Relaxed surfaces of Ba8Sn3Sb4O24 (Cmmm)

Miller indices refer to the conventional cell with roughly a = 11.7 Å, b = 16.5 Å, c = 5.8 Å. A slab's termination, or an adsorbate's site, needn't be the most stable one. Unless it was free, the lattice is the bulk crystal's, which may come from another functional.

A (110) slab (32 Ba, 96 O, 16 Sb and 12 Sn atoms), relaxed in r2SCAN:
156
Lattice="10.1295 0 0 0 11.6317 0 0 0 34.8879" pbc="T T F"
Sn 1.65 2.908 8.002
Ba 8.145 2.908 9.013
Ba 3.481 6.034 9.01
Ba 8.472 8.724 9.023
Ba 3.481 11.413 9.01
O 8.522 0.095 9.227
O 0.867 1.488 9.233
O 5.77 1.499 9.218
O 3.294 2.908 9.216
O 0.867 4.328 9.233
O 5.77 4.317 9.218
O 8.522 5.721 9.227
O 0.838 7.17 9.246
O 5.91 7.315 9.232
O 5.91 10.132 9.232
O 0.838 10.278 9.246
O 3.462 8.724 9.258
Sb 4.978 2.908 10.249
Sb 0 0.029 10.274
Sb 0 5.787 10.274
Sb 5.109 8.724 10.273
Ba 6.775 0.01 11.286
Ba 6.775 5.806 11.286
Ba 1.645 8.724 11.286
O 6.741 2.908 11.445
O 1.65 0.029 11.514
O 9.313 1.447 11.5
O 4.198 1.496 11.502
Ba 1.646 2.908 11.498
O 4.198 4.32 11.502
O 9.313 4.369 11.5
O 1.65 5.787 11.514
O 4.242 7.257 11.49
O 9.253 7.254 11.468
O 6.715 8.724 11.52
O 4.242 10.19 11.49
O 9.253 10.193 11.468
Sn 3.365 0.001 12.662
Sn 8.42 2.908 12.673
Sn 3.365 5.815 12.662
Sn 8.436 8.724 12.672
O 7.517 1.444 13.841
O 0.015 2.908 13.837
O 7.517 4.372 13.841
O 2.577 7.313 13.836
O 0.032 8.724 13.803
O 2.577 10.135 13.836
O 5.075 0.009 13.889
O 2.569 1.497 13.859
Ba 5.085 2.908 13.867
O 2.569 4.318 13.859
O 5.075 5.807 13.889
O 7.528 7.261 13.859
Ba 5.084 8.724 13.863
O 7.528 10.186 13.859
Ba 10.072 5.817 14.084
Ba 10.072 11.63 14.084
Sb 6.695 0 15.03
Sb 1.72 2.908 15.024
Sb 6.695 5.816 15.03
Sb 1.721 8.724 14.981
O 8.25 0.009 16.115
O 0.941 1.538 16.105
O 0.941 4.278 16.105
O 8.25 5.807 16.115
O 0.945 7.36 16.077
O 0.945 10.087 16.077
O 5.866 1.443 16.202
O 3.393 2.908 16.234
O 5.866 4.373 16.202
O 5.863 7.254 16.201
O 3.393 8.724 16.22
O 5.863 10.193 16.201
Ba 8.614 2.908 16.386
Ba 3.162 5.82 16.378
Ba 8.615 8.724 16.362
Ba 3.162 11.628 16.378
Sn 5.067 2.908 17.448
Sn 5.062 8.724 17.44
Ba 6.968 0.004 18.51
Ba 1.514 2.908 18.525
Ba 6.968 5.812 18.51
Ba 1.515 8.724 18.502
O 4.266 1.439 18.687
O 6.737 2.908 18.668
O 4.266 4.377 18.687
O 4.264 7.259 18.686
O 6.736 8.724 18.654
O 4.264 10.189 18.686
O 9.185 1.544 18.811
O 9.185 4.272 18.811
O 1.879 5.825 18.772
O 9.189 7.354 18.783
O 9.189 10.094 18.783
O 1.879 11.623 18.772
Sb 3.434 0 19.858
Sb 8.408 2.908 19.907
Sb 3.434 5.816 19.858
Sb 8.41 8.724 19.864
Ba 0.057 0.001 20.804
Ba 0.057 5.814 20.804
O 2.602 1.445 21.028
Ba 5.046 2.908 21.025
O 2.602 4.37 21.028
O 5.055 5.824 20.999
O 2.613 7.26 21.047
O 7.56 7.313 21.029
Ba 5.045 8.724 21.021
O 7.56 10.134 21.029
O 2.613 10.188 21.047
O 5.055 11.623 20.999
O 7.552 1.497 21.052
O 10.098 2.908 21.085
O 7.552 4.319 21.052
O 10.115 8.724 21.051
Sn 6.764 -0.001 22.226
Sn 1.693 2.908 22.216
Sn 6.764 5.817 22.226
Sn 1.71 8.724 22.214
O 0.877 1.438 23.42
O 5.888 1.441 23.398
O 3.414 2.908 23.368
O 0.877 4.378 23.42
O 5.888 4.374 23.398
O 8.479 5.845 23.374
O 0.817 7.263 23.388
O 5.931 7.311 23.386
O 3.389 8.724 23.443
Ba 8.483 8.724 23.39
O 5.931 10.136 23.386
O 0.817 10.184 23.388
O 8.479 11.603 23.374
Ba 8.484 2.908 23.602
Ba 3.355 5.826 23.602
Ba 3.355 11.622 23.602
Sb 5.021 2.908 24.615
Sb 0 5.845 24.614
Sb 5.151 8.724 24.639
Sb 0 11.602 24.614
O 9.291 1.354 25.642
O 6.668 2.908 25.63
O 9.291 4.462 25.642
O 4.219 1.499 25.656
O 4.219 4.317 25.656
O 1.607 5.91 25.66
O 4.359 7.315 25.67
O 9.262 7.304 25.655
O 6.836 8.724 25.672
O 4.359 10.133 25.67
O 9.262 10.143 25.655
O 1.607 11.537 25.66
Ba 6.649 0.219 25.878
Ba 1.658 2.908 25.865
Ba 6.649 5.597 25.878
Ba 1.985 8.724 25.875
Sn 8.48 8.724 26.886

A (010) slab (32 Ba, 96 O, 16 Sb and 12 Sn atoms), relaxed in r2SCAN:
156
Lattice="5.8159 0 0 0 23.3627 0 0 0 32.3521" pbc="T T F"
O 1.559 1.68 7.951
O 4.257 1.68 7.951
Sb 2.908 2.998 8.02
O 1.485 4.444 8.018
O 4.331 4.444 8.018
O 1.485 7.237 8.018
O 4.331 7.237 8.018
Sb 2.908 8.684 8.02
O 1.559 10.001 7.951
O 4.257 10.001 7.951
Sn 0 5.841 8.053
Ba 2.908 0.031 9.65
Ba 2.908 11.65 9.65
Ba 0 2.684 9.767
Ba 0 8.998 9.767
O 2.908 3.007 10.03
Ba 2.908 5.841 10.047
O 2.908 8.675 10.03
O 2.908 14.515 10.006
O 0 17.522 10.016
O 2.908 20.529 10.006
O 0 5.841 10.094
O 0 11.844 10.142
Ba 0 14.524 10.086
Ba 2.908 17.522 10.083
Ba 0 20.52 10.086
O 0 23.2 10.142
O 1.447 16.074 11.941
O 4.369 16.074 11.941
O 1.447 18.97 11.941
O 4.369 18.97 11.941
O 1.456 1.398 12.003
O 4.36 1.398 12.003
O 1.456 10.284 12.003
O 4.36 10.284 12.003
Sn 2.908 14.556 12.02
Sb 0 17.522 11.967
Sn 2.908 20.488 12.02
Sb 0 0 12.067
Sn 2.908 2.921 12.06
O 1.444 4.398 12.064
O 4.372 4.398 12.064
Sb 0 5.841 12.06
O 1.444 7.283 12.064
O 4.372 7.283 12.064
Sn 2.908 8.76 12.06
Sb 0 11.681 12.067
O 1.391 13.138 12.163
O 4.425 13.138 12.163
O 1.391 21.906 12.163
O 4.425 21.906 12.163
O 0 17.522 13.859
O 0 5.841 13.951
O 0 0.075 14.081
O 2.908 2.803 14.107
O 2.908 8.879 14.107
O 0 11.606 14.081
Ba 2.908 11.689 14.063
O 2.908 14.573 14.1
O 2.908 20.471 14.1
Ba 2.908 23.355 14.063
Ba 0 3.142 14.22
Ba 0 8.539 14.22
Ba 0 14.837 14.224
Ba 0 20.207 14.224
Ba 2.908 5.841 14.34
Ba 2.908 17.522 14.334
Sn 0 0.005 16.176
O 1.506 1.397 16.176
O 4.31 1.397 16.176
Sb 2.908 2.844 16.176
O 1.538 4.167 16.176
O 4.277 4.167 16.176
O 1.538 7.515 16.176
O 4.277 7.515 16.176
Sb 2.908 8.837 16.176
O 1.506 10.285 16.176
O 4.31 10.285 16.176
Sn 0 11.677 16.176
O 1.49 13.107 16.176
O 4.326 13.107 16.176
Sb 2.908 14.556 16.176
O 1.537 15.882 16.176
O 4.279 15.882 16.176
O 1.537 19.162 16.176
O 4.279 19.162 16.176
Sb 2.908 20.488 16.176
O 1.49 21.937 16.176
O 4.326 21.937 16.176
Ba 2.908 5.841 18.012
Ba 2.908 17.522 18.018
Ba 0 3.142 18.132
Ba 0 8.539 18.132
Ba 0 14.837 18.128
Ba 0 20.207 18.128
O 2.908 2.803 18.245
O 2.908 8.879 18.245
O 0 0.075 18.271
O 0 11.606 18.271
Ba 2.908 11.689 18.29
O 2.908 14.573 18.252
O 2.908 20.471 18.252
Ba 2.908 23.355 18.29
O 0 5.841 18.401
O 0 17.522 18.493
O 1.391 13.138 20.189
O 4.425 13.138 20.189
O 1.391 21.906 20.189
O 4.425 21.906 20.189
Sb 0 0 20.285
O 1.456 1.398 20.349
O 4.36 1.398 20.349
Sn 2.908 2.921 20.292
O 1.444 4.398 20.288
O 4.372 4.398 20.288
Sb 0 5.841 20.292
O 1.444 7.283 20.288
O 4.372 7.283 20.288
Sn 2.908 8.76 20.292
O 1.456 10.284 20.349
O 4.36 10.284 20.349
Sb 0 11.681 20.285
Sn 2.908 14.556 20.332
Sn 2.908 20.488 20.332
O 1.447 16.074 20.411
O 4.369 16.074 20.411
Sb 0 17.522 20.385
O 1.447 18.97 20.411
O 4.369 18.97 20.411
O 0 11.844 22.21
O 0 23.2 22.21
O 2.908 3.007 22.322
O 0 5.841 22.258
Ba 2.908 5.841 22.305
O 2.908 8.675 22.322
Ba 0 14.524 22.266
O 2.908 14.515 22.346
O 0 17.522 22.336
Ba 2.908 17.522 22.269
Ba 0 20.52 22.266
O 2.908 20.529 22.346
Ba 0 2.684 22.585
Ba 0 8.998 22.585
Ba 2.908 0.031 22.702
Ba 2.908 11.65 22.702
Sb 2.908 2.998 24.332
O 1.485 4.444 24.334
O 4.331 4.444 24.334
Sn 0 5.841 24.3
O 1.485 7.237 24.334
O 4.331 7.237 24.334
Sb 2.908 8.684 24.332
O 1.559 1.68 24.401
O 4.257 1.68 24.401
O 1.559 10.001 24.401
O 4.257 10.001 24.401
